Relaxed point defects in GaNZn2O2 (Cmc21)

Each is one defect in a periodic cell, named by the atoms that it adds and removes. Nearby atoms may have rearranged, and its site needn't be the most stable one. Unless it was free, the lattice is the bulk crystal's, which may come from another functional.

Zn in place of one O atom (Ga12N12O23Zn25, charge +3, atomic moments summing to 0.6 μB), relaxed in r2SCAN:
72
Lattice="-9.6125 0 0 -4.8062 -8.3799 0 0 0 10.4173" pbc="T T T"
Zn -1.598 -0.912 0.042
Zn -5.934 -0.149 1.189
N -9.597 -3.781 1.899
N -6.396 -3.778 1.902
N -3.194 -3.792 1.896
O -7.841 -0.822 1.938
O -11.189 -6.536 1.994
O -8.016 -6.452 2.022
O -4.819 -6.427 1.992
O -1.568 -0.885 2.023
Ga -11.189 -4.606 2.58
Ga -8 -4.595 2.593
Ga -4.8 -4.598 2.596
Zn -9.564 -1.919 2.556
Zn -12.905 -7.374 2.721
Zn -6.394 -7.412 2.662
Zn -2.969 -2.036 2.682
Zn -6.51 -2.071 2.773
Zn -9.519 -7.214 2.924
N -11.201 -4.605 4.488
N -8.005 -4.599 4.504
N -4.807 -4.59 4.503
O -6.412 -7.459 4.619
O -9.572 -1.93 4.555
O -3.195 -1.921 4.626
O -12.826 -7.464 4.651
O -6.385 -1.925 4.692
O -9.612 -7.494 4.786
Zn -4.824 -6.437 5.227
Ga -9.6 -3.777 5.181
Ga -6.403 -3.82 5.225
Ga -3.201 -3.811 5.181
Zn -1.541 -0.92 5.214
Zn -11.255 -6.43 5.251
Zn -7.958 -6.428 5.267
Zn -8.025 -0.921 5.271
Zn -4.772 -0.976 5.364
N -9.615 -3.799 7.097
N -6.423 -3.823 7.127
N -3.214 -3.831 7.085
O -4.843 -6.438 7.235
O -8.039 -0.885 7.236
O -1.568 -0.874 7.176
O -11.253 -6.45 7.261
O -8.032 -6.464 7.27
O -4.799 -0.928 7.408
Zn -6.524 -1.982 7.712
Zn -3.053 -1.996 7.666
Zn -12.877 -7.422 7.841
Zn -9.65 -7.375 7.796
Ga -11.216 -4.589 7.78
Ga -8.029 -4.611 7.812
Ga -4.813 -4.602 7.807
Zn -9.631 -1.945 7.763
Zn -6.416 -7.442 7.875
Zn -4.718 -1.085 9.58
N -8.026 -4.603 9.731
N -11.215 -4.543 9.696
N -4.816 -4.55 9.725
O -3.088 -1.973 9.744
O -12.858 -7.455 9.838
O -9.661 -1.948 9.791
O -6.459 -1.894 9.833
O -6.457 -7.461 9.85
O -9.736 -7.565 9.988
Zn -11.327 -6.34 10.297
Zn -8.143 -0.939 10.323
Zn -8.054 -6.461 10.413
Zn -4.863 -6.417 10.388
Ga -9.613 -3.774 10.396
Ga -6.427 -3.771 10.399
Ga -3.206 -3.769 10.391

Zn in place of one N atom (Ga12N11O24Zn25, charge +1), loosely relaxed in r2SCAN:
72
Lattice="-9.6125 0 0 -4.8062 -8.3799 0 0 0 10.4173" pbc="T T T"
Zn -4.798 -0.965 0.028
Zn -1.563 -0.95 0.031
Zn -8.041 -0.946 0.019
Zn -9.614 -3.359 1.675
N -6.466 -3.864 1.927
N -3.152 -3.864 1.925
O -11.173 -6.51 1.998
O -8.056 -6.508 1.998
O -4.802 -6.47 2.005
O -4.812 -0.999 2.004
O -7.974 -0.889 2.025
O -1.671 -0.849 2.023
Zn -9.605 -7.555 2.642
Zn -12.793 -7.4 2.609
Zn -6.439 -7.368 2.625
Ga -4.813 -4.642 2.598
Zn -6.409 -1.995 2.583
Zn -3.205 -1.987 2.572
Ga -11.256 -4.773 2.732
Ga -7.994 -4.769 2.743
Zn -9.639 -1.309 2.872
N -4.802 -4.623 4.507
O -12.824 -7.486 4.578
O -9.604 -7.526 4.616
O -6.384 -7.485 4.593
N -11.223 -4.635 4.61
N -7.983 -4.649 4.627
O -6.384 -1.974 4.59
O -3.208 -1.972 4.582
O -9.603 -1.924 4.699
Zn -11.201 -6.531 5.218
Zn -8.006 -6.534 5.238
Zn -4.795 -6.472 5.23
Ga -9.599 -3.811 5.219
Ga -6.373 -3.793 5.223
Ga -3.231 -3.789 5.212
Zn -7.899 -0.923 5.242
Zn -1.693 -0.926 5.242
Zn -4.794 -0.987 5.263
N -6.39 -3.8 7.127
N -3.231 -3.801 7.115
O -11.219 -6.502 7.213
O -8.016 -6.499 7.235
O -4.809 -6.473 7.247
N -9.619 -3.799 7.154
O -7.936 -0.88 7.173
O -4.807 -0.943 7.227
O -1.68 -0.878 7.172
Zn -9.616 -1.827 7.511
Ga -11.264 -4.662 7.721
Ga -7.975 -4.656 7.731
Ga -4.809 -4.623 7.829
Zn -3.209 -1.952 7.822
Zn -6.406 -1.949 7.827
Zn -12.826 -7.462 7.905
Zn -9.62 -7.488 7.859
Zn -6.407 -7.462 7.907
O -9.61 -1.666 9.47
N -11.229 -4.6 9.643
N -8.019 -4.579 9.659
N -4.811 -4.578 9.75
O -9.61 -7.501 9.829
Ga -9.636 -3.547 9.825
O -6.423 -1.94 9.849
O -3.183 -1.947 9.841
O -12.792 -7.45 9.873
O -6.434 -7.452 9.871
Zn -4.808 -6.453 10.388
Zn -11.17 -6.433 10.377
Zn -8.048 -6.425 10.384
Ga -6.435 -3.785 10.411
Ga -3.18 -3.789 10.406

Zn in place of one N atom (Ga12N11O24Zn25, charge +3), loosely relaxed in r2SCAN:
72
Lattice="-9.6125 0 0 -4.8062 -8.3799 0 0 0 10.4173" pbc="T T T"
Zn -4.796 -0.962 0.021
Zn -7.956 -0.942 0.004
Zn -1.645 -0.94 0.009
Zn -9.602 -2.594 1.742
N -6.427 -3.792 1.881
N -3.187 -3.795 1.884
O -4.812 -6.476 1.985
O -11.146 -6.399 1.969
O -8.094 -6.392 1.974
O -4.804 -0.925 1.999
O -8.152 -1.001 2.078
O -1.47 -0.995 2.073
Zn -12.737 -7.369 2.489
Zn -6.505 -7.36 2.489
Zn -9.619 -7.481 2.642
Ga -11.219 -4.588 2.606
Ga -8.01 -4.582 2.611
Ga -4.811 -4.628 2.57
Zn -6.41 -1.933 2.586
Zn -3.2 -1.934 2.587
Zn -9.631 -0.706 3.457
O -12.89 -7.608 4.49
O -6.33 -7.616 4.49
N -11.203 -4.617 4.509
N -8.019 -4.621 4.517
N -4.804 -4.647 4.474
O -9.612 -7.519 4.601
O -6.385 -1.974 4.588
O -3.218 -1.971 4.588
O -9.609 -1.898 4.98
Zn -11.238 -6.517 5.115
Zn -7.982 -6.522 5.116
Zn -4.804 -6.483 5.188
Ga -9.611 -3.82 5.227
Ga -6.382 -3.812 5.165
Ga -3.225 -3.809 5.163
Zn -4.801 -0.98 5.248
Zn -7.81 -0.954 5.407
Zn -1.796 -0.959 5.419
O -11.249 -6.543 7.132
O -7.987 -6.543 7.136
N -6.392 -3.829 7.072
N -3.228 -3.827 7.068
O -4.814 -6.507 7.2
N -9.617 -3.883 7.208
O -4.807 -0.967 7.21
O -7.977 -0.937 7.34
O -1.637 -0.935 7.349
Zn -9.613 -1.938 7.485
Ga -11.305 -4.723 7.693
Ga -7.929 -4.724 7.697
Zn -9.622 -7.496 7.783
Ga -4.808 -4.651 7.772
Zn -6.37 -2.003 7.825
Zn -3.247 -2.003 7.825
Zn -12.835 -7.456 7.901
Zn -6.405 -7.455 7.908
N -11.272 -4.661 9.633
N -7.949 -4.663 9.64
N -4.804 -4.604 9.693
Ga -9.611 -3.86 9.729
O -9.612 -7.514 9.768
O -6.406 -1.96 9.836
O -3.193 -1.961 9.834
O -12.816 -7.49 9.879
O -6.411 -7.487 9.885
O -9.608 -2.048 10.17
Zn -11.174 -6.488 10.357
Zn -8.051 -6.487 10.365
Zn -4.804 -6.445 10.379
Ga -6.396 -3.802 10.38
Ga -3.21 -3.801 10.381

Zn in place of one N atom (Ga12N11O24Zn25, charge +5), loosely relaxed in r2SCAN:
72
Lattice="-9.6125 0 0 -4.8062 -8.3799 0 0 0 10.4173" pbc="T T T"
Zn -4.803 -0.973 0.016
Zn -9.619 -2.048 1.698
N -6.423 -3.787 1.865
N -3.194 -3.782 1.86
O -4.815 -6.47 1.984
O -11.145 -6.433 1.952
O -8.089 -6.44 1.954
O -4.814 -0.946 1.988
O -8.09 -0.959 2.086
O -1.541 -0.968 2.075
Zn -12.752 -7.395 2.448
Zn -6.482 -7.41 2.45
Zn -9.622 -7.521 2.638
Ga -4.806 -4.623 2.554
Zn -6.4 -1.936 2.595
Zn -3.23 -1.934 2.592
Ga -11.512 -4.785 2.704
Ga -7.711 -4.797 2.711
Zn -9.603 -0.5 3.696
O -12.907 -7.619 4.493
O -6.309 -7.621 4.493
N -11.203 -4.635 4.52
N -8.013 -4.642 4.527
N -4.802 -4.631 4.455
O -9.609 -7.52 4.587
O -6.379 -1.977 4.582
O -3.219 -1.975 4.582
O -9.605 -1.915 5.005
Zn -11.225 -6.556 5.151
Zn -7.99 -6.561 5.157
Zn -4.799 -6.438 5.219
Ga -9.607 -3.823 5.227
Ga -6.363 -3.79 5.183
Ga -3.239 -3.788 5.183
Zn -4.798 -0.977 5.247
Zn -7.748 -0.963 5.461
Zn -1.844 -0.964 5.458
O -11.248 -6.553 7.134
O -7.989 -6.557 7.14
N -6.394 -3.839 7.072
N -3.228 -3.838 7.073
O -4.812 -6.505 7.198
N -9.612 -3.895 7.211
O -4.811 -0.977 7.195
Zn -9.612 -1.936 7.41
O -7.972 -0.94 7.371
O -1.642 -0.941 7.373
Ga -11.306 -4.738 7.693
Ga -7.922 -4.743 7.699
Zn -9.623 -7.517 7.785
Ga -4.811 -4.657 7.778
Zn -6.359 -2.015 7.824
Zn -3.264 -2.011 7.818
Zn -6.394 -7.452 7.9
Zn -12.842 -7.45 7.9
N -11.266 -4.652 9.642
N -7.961 -4.659 9.648
N -4.808 -4.613 9.692
Ga -9.612 -3.837 9.657
O -9.615 -7.532 9.762
O -6.392 -1.985 9.826
O -3.215 -1.981 9.82
O -12.817 -7.471 9.879
O -6.411 -7.471 9.88
O -9.609 -2.045 10.185
Zn -11.16 -6.487 10.317
Zn -8.068 -6.491 10.319
Zn -7.9 -0.923 10.323
Zn -1.704 -0.925 10.314
Zn -4.808 -6.447 10.366
Ga -6.4 -3.815 10.355
Ga -3.213 -3.81 10.352

Zn in place of one N atom (Ga12N11O24Zn25, charge -1), loosely relaxed in r2SCAN:
72
Lattice="-9.6125 0 0 -4.8062 -8.3799 0 0 0 10.4173" pbc="T T T"
Zn -4.786 -0.987 0.045
Zn -8.058 -1.005 0.054
Zn -1.488 -1.019 0.051
Zn -9.707 -3.206 1.812
O -8.071 -6.493 1.947
N -6.425 -3.848 1.888
N -3.216 -3.828 1.906
O -11.197 -6.411 2.031
O -4.792 -6.445 2.005
O -4.876 -0.96 2.014
O -1.819 -0.69 1.978
O -8.074 -0.899 2.065
Ga -8.054 -4.695 2.543
Zn -6.475 -1.978 2.55
Zn -3.21 -1.944 2.544
Zn -9.632 -7.498 2.621
Zn -12.785 -7.407 2.606
Zn -6.445 -7.288 2.637
Ga -4.815 -4.614 2.588
Ga -11.283 -4.61 2.775
Zn -9.848 -1.344 2.99
N -8.009 -4.602 4.488
N -4.809 -4.611 4.5
O -12.821 -7.477 4.586
O -9.623 -7.518 4.604
O -6.392 -7.463 4.609
O -6.402 -1.956 4.571
O -3.232 -1.963 4.593
N -11.265 -4.653 4.662
O -9.624 -1.841 4.893
Zn -8.035 -6.47 5.144
Zn -11.21 -6.522 5.243
Zn -4.788 -6.461 5.213
Ga -9.623 -3.776 5.154
Ga -6.403 -3.789 5.162
Ga -3.245 -3.78 5.236
Zn -4.817 -0.977 5.252
Zn -7.91 -0.909 5.267
Zn -1.741 -0.898 5.301
O -8.004 -6.526 7.143
N -9.587 -3.85 7.075
N -6.368 -3.806 7.07
N -3.205 -3.802 7.138
O -11.209 -6.513 7.243
O -4.784 -6.48 7.232
O -4.803 -0.951 7.222
O -7.93 -0.886 7.212
O -1.664 -0.906 7.228
Zn -9.6 -1.917 7.561
Ga -7.961 -4.672 7.668
Ga -11.204 -4.647 7.739
Ga -4.794 -4.628 7.808
Zn -6.406 -1.97 7.823
Zn -12.811 -7.469 7.935
Zn -9.596 -7.488 7.85
Zn -6.401 -7.459 7.869
Zn -3.209 -1.957 7.852
N -7.884 -4.702 9.548
O -9.565 -1.835 9.512
N -11.163 -4.619 9.651
N -4.756 -4.614 9.722
O -9.596 -7.523 9.822
O -6.364 -7.52 9.824
O -6.407 -1.97 9.839
O -12.765 -7.496 9.904
O -3.171 -1.96 9.852
Ga -9.459 -3.75 10.077
Zn -7.98 -6.503 10.352
Zn -4.786 -6.481 10.392
Zn -11.154 -6.439 10.406
Ga -6.388 -3.83 10.38
Ga -3.132 -3.812 10.397

Zn in place of one N atom (Ga12N11O24Zn25, charge +2, atomic moments summing to 0.6 μB), loosely relaxed in r2SCAN:
72
Lattice="-9.6125 0 0 -4.8062 -8.3799 0 0 0 10.4173" pbc="T T T"
Zn -4.797 -0.966 0.029
O -11.132 -6.408 1.942
O -8.099 -6.402 1.942
N -6.421 -3.805 1.884
N -3.204 -3.801 1.885
Zn -9.626 -2.52 1.871
O -4.809 -6.484 1.984
O -8.161 -1.023 2.036
O -1.452 -1.023 2.043
O -4.812 -0.933 2.009
Zn -12.713 -7.375 2.459
Zn -6.524 -7.374 2.461
Zn -9.608 -7.486 2.648
Ga -11.26 -4.618 2.601
Ga -7.987 -4.614 2.611
Ga -4.814 -4.635 2.58
Zn -6.42 -1.942 2.589
Zn -3.197 -1.934 2.588
Zn -9.62 -0.531 3.469
O -12.889 -7.623 4.478
O -6.325 -7.628 4.484
N -11.203 -4.631 4.492
N -8.009 -4.643 4.504
N -4.803 -4.644 4.484
O -9.609 -7.52 4.607
O -6.39 -1.983 4.591
O -3.212 -1.982 4.59
O -9.606 -1.929 4.809
Zn -11.234 -6.526 5.137
Zn -7.975 -6.534 5.146
Zn -4.802 -6.48 5.195
Ga -9.603 -3.819 5.205
Ga -6.391 -3.819 5.181
Ga -3.215 -3.817 5.177
Zn -4.8 -0.989 5.242
Zn -7.868 -1.016 5.408
Zn -1.734 -1.02 5.413
O -11.24 -6.514 7.149
N -9.618 -3.848 7.121
N -6.404 -3.835 7.092
N -3.212 -3.834 7.086
O -7.995 -6.512 7.164
O -4.809 -6.505 7.196
O -4.806 -0.965 7.205
O -7.987 -0.942 7.326
O -1.624 -0.944 7.329
Ga -11.239 -4.673 7.724
Ga -7.997 -4.668 7.728
Zn -9.62 -7.493 7.773
Ga -4.808 -4.652 7.771
Zn -9.612 -1.969 7.755
Zn -6.375 -1.994 7.817
Zn -3.239 -1.994 7.818
Zn -12.825 -7.46 7.877
Zn -6.409 -7.461 7.878
N -11.249 -4.639 9.663
N -7.992 -4.63 9.671
N -4.809 -4.611 9.691
O -9.611 -7.526 9.759
O -9.605 -1.955 9.847
O -6.399 -1.965 9.835
O -3.201 -1.966 9.834
O -12.814 -7.489 9.865
O -6.412 -7.49 9.863
Ga -9.625 -3.844 10.131
Zn -11.176 -6.494 10.316
Zn -8.044 -6.491 10.322
Zn -4.807 -6.456 10.367
Ga -6.4 -3.806 10.38
Ga -3.217 -3.805 10.379
Zn -7.971 -0.954 10.394
Zn -1.628 -0.954 10.405

Zn in place of one Ga atom (Ga11N12O24Zn25, charge -1), loosely relaxed in r2SCAN:
72
Lattice="-9.6125 0 0 -4.8062 -8.3799 0 0 0 10.4173" pbc="T T T"
Zn -1.58 -0.951 0.031
Zn -8.019 -0.949 0.032
Zn -4.798 -0.943 0.039
N -6.412 -3.796 1.899
N -3.207 -3.797 1.897
O -11.221 -6.456 2.008
O -8.016 -6.456 2.008
O -4.812 -6.452 2.002
N -9.617 -3.788 1.974
O -8.007 -0.9 2.02
O -4.807 -0.909 2.02
O -1.607 -0.901 2.019
Zn -12.822 -7.436 2.629
Zn -9.619 -7.438 2.629
Zn -6.416 -7.437 2.629
Ga -11.206 -4.598 2.584
Ga -8.026 -4.598 2.583
Ga -4.809 -4.602 2.574
Zn -9.614 -1.938 2.573
Zn -6.416 -1.937 2.574
Zn -3.2 -1.939 2.574
N -11.219 -4.591 4.511
N -8.002 -4.59 4.51
N -4.805 -4.586 4.495
O -12.819 -7.472 4.612
O -9.612 -7.477 4.612
O -6.405 -7.473 4.611
O -9.606 -1.921 4.619
O -6.401 -1.925 4.603
O -3.2 -1.925 4.603
Zn -11.214 -6.447 5.185
Zn -8.008 -6.446 5.183
Zn -4.805 -6.444 5.185
Ga -9.61 -3.776 5.183
Ga -6.404 -3.775 5.184
Ga -3.203 -3.775 5.182
Zn -8.004 -0.939 5.246
Zn -4.799 -0.94 5.248
Zn -1.594 -0.939 5.246
N -9.615 -3.799 7.098
N -6.405 -3.789 7.096
N -3.212 -3.79 7.095
O -11.222 -6.467 7.199
O -8.016 -6.466 7.198
O -4.812 -6.455 7.211
O -8.005 -0.907 7.214
O -4.807 -0.912 7.222
O -1.609 -0.907 7.214
Zn -9.62 -7.442 7.847
Ga -11.22 -4.607 7.798
Ga -8.01 -4.607 7.797
Ga -4.809 -4.601 7.794
Zn -9.615 -1.946 7.815
Zn -6.415 -1.938 7.802
Zn -3.202 -1.939 7.801
Zn -12.822 -7.447 7.857
Zn -6.419 -7.446 7.857
N -11.269 -4.619 9.682
N -7.952 -4.619 9.681
N -4.806 -4.583 9.709
O -12.813 -7.473 9.83
O -9.612 -7.483 9.824
O -6.411 -7.474 9.83
O -6.397 -1.923 9.821
O -3.203 -1.924 9.82
O -9.605 -1.836 9.778
Zn -11.206 -6.431 10.388
Zn -8.017 -6.431 10.388
Zn -4.806 -6.446 10.381
Zn -9.609 -3.788 10.406
Ga -6.416 -3.784 10.387
Ga -3.192 -3.786 10.386

Ga in place of one O atom (Ga13N12O23Zn24, charge +1), loosely relaxed in r2SCAN:
72
Lattice="-9.6125 0 0 -4.8062 -8.3799 0 0 0 10.4173" pbc="T T T"
Zn -8.03 -6.443 0.027
Ga -3.227 -3.715 0.002
Zn -8.024 -0.929 0.02
Zn -1.6 -0.932 0.052
Ga -10.698 -8.212 1.341
O -11.352 -6.445 1.901
N -9.614 -3.819 1.891
N -6.42 -3.772 1.905
N -3.21 -3.712 1.923
O -4.838 -6.404 1.983
O -1.558 -0.933 2.017
O -8.014 -6.504 2.06
O -7.992 -0.892 2.073
Zn -6.348 -7.462 2.629
Ga -11.223 -4.606 2.566
Ga -8.03 -4.646 2.586
Ga -4.802 -4.568 2.581
Zn -9.616 -1.977 2.59
Zn -12.942 -7.386 2.712
Zn -6.437 -2.004 2.718
Zn -3.253 -1.86 2.65
Zn -8.975 -7.988 3.046
N -11.201 -4.605 4.482
N -8.004 -4.59 4.496
N -4.803 -4.593 4.492
O -12.82 -7.463 4.648
O -6.395 -7.478 4.609
O -9.596 -1.943 4.598
O -3.166 -1.956 4.726
O -6.387 -1.931 4.681
O -9.56 -7.505 4.841
Zn -11.196 -6.451 5.161
Zn -7.943 -6.409 5.245
Zn -4.815 -6.436 5.21
Ga -9.605 -3.785 5.181
Ga -6.402 -3.814 5.196
Ga -3.191 -3.816 5.183
Zn -8.027 -0.936 5.231
Zn -1.558 -0.936 5.252
Zn -4.772 -1.012 5.394
N -9.61 -3.793 7.1
N -6.417 -3.84 7.098
N -3.222 -3.816 7.093
O -11.257 -6.425 7.206
O -7.981 -6.446 7.238
O -4.841 -6.443 7.217
O -8.045 -0.899 7.193
O -1.58 -0.891 7.229
O -4.823 -0.923 7.406
Zn -9.628 -7.353 7.728
Zn -6.517 -1.991 7.69
Zn -3.122 -1.974 7.729
Zn -12.855 -7.438 7.789
Ga -11.224 -4.574 7.768
Ga -8.021 -4.61 7.809
Ga -4.812 -4.604 7.805
Zn -9.616 -1.94 7.805
Zn -6.408 -7.447 7.897
N -8.027 -4.601 9.725
N -4.81 -4.557 9.724
N -11.241 -4.481 9.683
O -6.5 -1.992 9.709
O -12.885 -7.466 9.767
O -9.647 -7.367 9.755
O -9.609 -1.914 9.829
O -3.197 -1.894 9.783
Zn -4.858 -0.952 9.75
O -6.44 -7.464 9.866
Zn -11.349 -6.322 10.205
Zn -4.838 -6.424 10.381
Ga -9.613 -3.762 10.396
Ga -6.43 -3.781 10.393

Ga in place of one O atom (Ga13N12O23Zn24, charge +3), loosely relaxed in r2SCAN:
72
Lattice="-9.6125 0 0 -4.8062 -8.3799 0 0 0 10.4173" pbc="T T T"
Zn -8.031 -0.964 0.029
Zn -1.611 -0.966 0.029
Ga -9.631 -8.046 1.73
N -9.631 -3.764 1.875
N -3.253 -3.753 1.87
N -6.39 -3.745 1.869
O -4.824 -6.458 1.992
O -7.985 -0.907 2.007
O -1.665 -0.904 2.007
O -11.059 -6.553 2.111
O -8.195 -6.549 2.101
Ga -11.265 -4.522 2.506
Ga -7.995 -4.507 2.508
Zn -9.633 -1.893 2.549
Zn -6.37 -1.876 2.549
Zn -12.825 -7.432 2.619
Zn -6.434 -7.431 2.619
Ga -4.821 -4.625 2.56
Zn -3.257 -1.892 2.569
Zn -9.627 -6.244 3.612
N -11.184 -4.692 4.447
N -8.075 -4.69 4.445
N -4.82 -4.638 4.468
O -12.866 -7.525 4.583
O -6.392 -7.525 4.581
O -9.625 -1.983 4.561
O -6.414 -1.975 4.568
O -3.222 -1.973 4.582
O -9.63 -7.468 5.108
Ga -6.419 -3.831 5.14
Ga -3.218 -3.831 5.144
Zn -4.821 -6.487 5.187
Ga -9.63 -3.777 5.2
Zn -8.041 -0.983 5.192
Zn -4.821 -1.041 5.244
Zn -1.589 -0.98 5.199
Zn -11.486 -6.458 5.363
Zn -7.769 -6.456 5.363
N -6.439 -3.864 7.048
N -3.21 -3.862 7.051
N -9.631 -3.834 7.102
O -4.832 -6.492 7.203
O -8.055 -0.915 7.158
O -1.593 -0.915 7.166
Zn -9.638 -7.427 7.301
O -11.304 -6.475 7.325
O -7.97 -6.477 7.32
O -4.822 -0.974 7.383
Zn -6.548 -2.019 7.665
Zn -3.102 -2.02 7.673
Ga -11.234 -4.613 7.81
Ga -8.029 -4.615 7.81
Ga -4.824 -4.644 7.752
Zn -9.629 -1.957 7.768
Zn -12.905 -7.509 7.906
Zn -6.373 -7.507 7.911
Zn -4.822 -1.009 9.565
N -11.224 -4.586 9.726
N -8.028 -4.588 9.726
N -4.82 -4.59 9.673
O -6.484 -1.96 9.716
O -3.161 -1.963 9.729
O -9.626 -1.925 9.786
O -12.831 -7.486 9.873
O -6.43 -7.486 9.878
O -9.633 -7.601 10.29
Zn -11.26 -6.434 10.305
Zn -7.998 -6.433 10.323
Zn -4.823 -6.438 10.389
Ga -9.625 -3.75 10.373
Ga -6.405 -3.768 10.355
Ga -3.233 -3.773 10.361

Ga in place of one O atom (Ga13N12O23Zn24, charge +5), loosely relaxed in r2SCAN:
72
Lattice="-9.6125 0 0 -4.8062 -8.3799 0 0 0 10.4173" pbc="T T T"
Ga -9.586 -3.793 0.031
Zn -8.022 -0.919 0.031
Zn -4.749 -0.934 0.046
Zn -1.533 -0.893 0.097
Ga -7.045 -5.795 0.847
N -6.414 -4.135 1.796
N -9.6 -3.802 1.942
N -3.179 -3.807 1.895
O -11.217 -6.46 1.991
O -8.008 -0.98 2.003
O -4.809 -0.972 2.015
O -1.571 -0.875 2.079
O -7.956 -6.465 2.301
Zn -9.656 -7.496 2.623
Ga -11.199 -4.615 2.62
Zn -9.627 -1.952 2.645
Zn -6.414 -1.923 2.58
Zn -3.164 -1.948 2.59
Zn -12.509 -7.648 2.74
Ga -4.748 -4.334 2.694
Ga -8.118 -4.513 2.829
Zn -6.72 -7.761 3.128
N -11.191 -4.566 4.522
N -4.793 -4.544 4.535
O -6.407 -1.97 4.542
O -12.828 -7.491 4.603
O -9.639 -7.494 4.6
O -9.601 -1.929 4.639
O -3.165 -1.92 4.584
N -8.012 -4.56 4.668
O -6.426 -7.468 4.973
Zn -11.224 -6.415 5.166
Zn -8.153 -6.419 5.243
Zn -4.723 -6.399 5.164
Ga -3.147 -3.743 5.233
Zn -4.79 -0.981 5.184
Ga -9.636 -3.737 5.293
Ga -6.398 -3.749 5.268
Zn -7.995 -0.974 5.259
Zn -1.579 -1.09 5.383
N -3.148 -3.723 7.128
O -4.776 -0.973 7.144
O -11.267 -6.38 7.159
O -4.745 -6.374 7.245
N -9.597 -3.751 7.198
N -6.387 -3.76 7.167
O -8.002 -0.909 7.21
Zn -6.336 -7.41 7.277
O -8.057 -6.456 7.339
O -1.572 -0.899 7.345
Zn -9.883 -7.574 7.658
Ga -4.743 -4.504 7.746
Zn -12.779 -7.462 7.77
Ga -11.197 -4.571 7.829
Ga -7.993 -4.528 7.778
Zn -6.402 -1.882 7.768
Zn -9.581 -1.902 7.884
Zn -3.19 -1.896 7.863
Zn -8.107 -6.752 9.321
O -9.741 -7.564 9.684
N -11.168 -4.591 9.743
N -4.739 -4.498 9.685
O -12.769 -7.496 9.783
N -7.92 -4.691 9.808
O -6.397 -1.843 9.813
Zn -4.641 -6.391 9.903
O -9.59 -1.943 9.895
O -3.127 -1.868 9.879
Ga -6.304 -3.605 10.246
O -6.395 -7.249 10.25
Zn -11.193 -6.439 10.384
Ga -3.12 -3.727 10.395

Ga in place of one O atom (Ga13N12O23Zn24, charge -1, atomic moments summing to 1.4 μB), loosely relaxed in r2SCAN:
72
Lattice="-9.6125 0 0 -4.8062 -8.3799 0 0 0 10.4173" pbc="T T T"
Zn -4.792 -6.453 0.019
Zn -7.949 -0.975 0.041
Zn -1.638 -0.971 0.035
Ga -4.825 -0.79 1.849
N -9.613 -3.796 1.911
N -6.426 -3.807 1.892
N -3.191 -3.784 1.897
O -11.207 -6.406 2.033
O -7.984 -6.394 2.02
O -4.797 -6.431 2.035
O -8.091 -0.912 2.015
O -1.535 -0.911 2.011
Zn -12.787 -7.444 2.612
Zn -6.418 -7.444 2.614
Ga -11.22 -4.591 2.584
Ga -8.011 -4.587 2.588
Ga -4.803 -4.571 2.579
Zn -9.62 -1.959 2.601
Zn -6.589 -2.008 2.709
Zn -3.041 -1.981 2.722
Zn -9.576 -7.184 2.951
N -11.212 -4.575 4.504
N -8.014 -4.58 4.507
N -4.803 -4.58 4.502
O -12.835 -7.469 4.6
O -6.383 -7.469 4.6
O -9.61 -1.949 4.616
O -6.483 -1.965 4.717
O -3.122 -1.96 4.725
O -9.61 -7.345 4.912
Zn -4.805 -0.933 5.049
Zn -11.307 -6.404 5.236
Zn -7.909 -6.409 5.245
Zn -4.801 -6.439 5.193
Ga -9.613 -3.786 5.217
Ga -6.407 -3.811 5.217
Ga -3.201 -3.808 5.221
Zn -8.053 -0.91 5.26
Zn -1.549 -0.908 5.266
N -6.409 -3.857 7.115
N -3.207 -3.854 7.119
N -9.614 -3.822 7.134
O -4.812 -0.947 7.116
O -4.808 -6.478 7.221
O -11.29 -6.447 7.223
O -7.942 -6.449 7.228
O -8.052 -0.899 7.218
O -1.563 -0.895 7.225
Zn -9.619 -7.433 7.6
Zn -6.436 -1.956 7.641
Zn -3.185 -1.952 7.634
Ga -11.219 -4.629 7.839
Ga -8.009 -4.627 7.834
Ga -4.808 -4.636 7.815
Zn -9.614 -1.958 7.83
Zn -12.835 -7.461 7.909
Zn -6.394 -7.457 7.913
O -9.602 -7.396 9.555
O -6.489 -2.003 9.627
O -3.11 -1.994 9.623
N -11.21 -4.621 9.748
N -8.014 -4.617 9.742
N -4.8 -4.6 9.731
O -9.605 -1.94 9.836
O -12.811 -7.487 9.873
O -6.398 -7.482 9.879
Zn -4.797 -0.95 10.003
Zn -11.146 -6.512 10.41
Zn -8.06 -6.504 10.398
Ga -9.611 -3.786 10.408
Ga -6.41 -3.766 10.382
Ga -3.195 -3.756 10.388
